Relaxed surfaces of Ce3Ni3Sb4 (I-43d)

Miller indices refer to the conventional cell with roughly a = 9.6 Å. A slab's termination, or an adsorbate's site, needn't be the most stable one. Unless it was free, the lattice is the bulk crystal's, which may come from another functional.

A (110) slab with CH added as an adsorbate (CCe12HNi12Sb16), relaxed in RPBE with the first 31 atoms held:
42
Lattice="8.3327 0 0 -2.7776 7.8562 0 0 0 29.1873" pbc="T T F"
Sb 5.704 0.012 6.683
Sb 2.312 3.281 7.454
Ni 4.747 2.231 7.616
Ce 4.77 5.298 7.559
Ni 2.134 5.829 8.23
Ce -0.603 1.981 8.318
Sb -0.457 5.308 8.682
Ce 3.497 0.521 9.13
Ni -2.123 7.268 9.323
Sb 3.662 7.195 9.929
Sb 5.117 3.24 9.99
Ni -0.674 3.486 10.728
Ce 2.057 4.459 10.761
Sb 0.963 1.406 11.052
Ce -2.094 5.926 11.626
Ni 3.48 1.989 11.666
Sb 0.941 7.256 12.266
Ce 6.246 1.5 12.494
Ni 3.45 6.409 12.509
Sb -0.077 3.965 13.337
Sb 4.09 3.965 13.35
Ce 2.079 1.5 14.193
Ni -0.717 6.409 14.179
Sb 5.108 7.256 14.421
Ni -0.686 1.989 15.021
Ce 2.072 5.926 15.062
Sb 5.129 1.406 15.636
Ce 6.224 4.459 15.926
Ni 3.492 3.486 15.959
Sb 0.951 3.24 16.697
Sb -0.505 7.195 16.758
Ce 7.661 0.55 17.591
Ni 1.972 7.438 17.695
Sb 3.734 5.385 17.934
Ce 3.597 2.07 18.421
Ni -2.004 5.894 18.498
Ni 0.616 2.204 19.074
Sb 6.563 3.366 19.21
Ce 0.719 5.389 19.16
C 1.043 7.792 19.545
Sb 1.606 0.022 20.142
H 4.42 0.049 20.475
